Relaxed structures: Ni5Sb2 with Fe on 6 of 20 Ni sites and In on 2 of 8 Sb sites

The cell and atoms relaxed within their starting symmetry. The learned potential PET-MAD chose the sites of any additives.

The crystal (Fe6In2Ni14Sb6), relaxed in r2SCAN:
28
Lattice="7.0567 0.0687 -0.1441 -2.2326 6.6622 -0.0683 -0.7151 -0.9914 8.188" pbc="T T T"
Ni 2.323 5.897 -0.055
Ni -0.274 5.017 -0.013
Sb 4.275 4.17 0.222
In 1.488 4.003 1.618
Ni -0.994 3.032 1.83
Ni 3.537 2.276 1.853
Ni 1.023 1.428 2
Ni 3.079 -0.189 2.146
Ni -1.448 5.522 2.128
In 5.628 0.479 2.153
Sb 4.515 3.891 3.656
Ni 2.371 5.421 3.808
Fe 0.105 4.436 3.866
Fe 2.049 2.934 4.052
Sb 1.664 0.339 4.232
Ni 4.069 1.303 4.162
Ni -0.461 2.047 4.182
Sb 5.819 0.216 5.643
Ni -1.443 5.133 5.871
Ni 1.047 5.963 5.888
Fe 3.086 4.308 6.004
Fe 4.963 2.72 6.14
Ni 2.653 1.733 6.3
Sb 0.585 3.332 6.298
Fe 4.428 0.697 7.862
Ni -0.318 1.516 7.909
Fe 4.082 5.735 7.942
Sb 1.776 -0.071 8.045
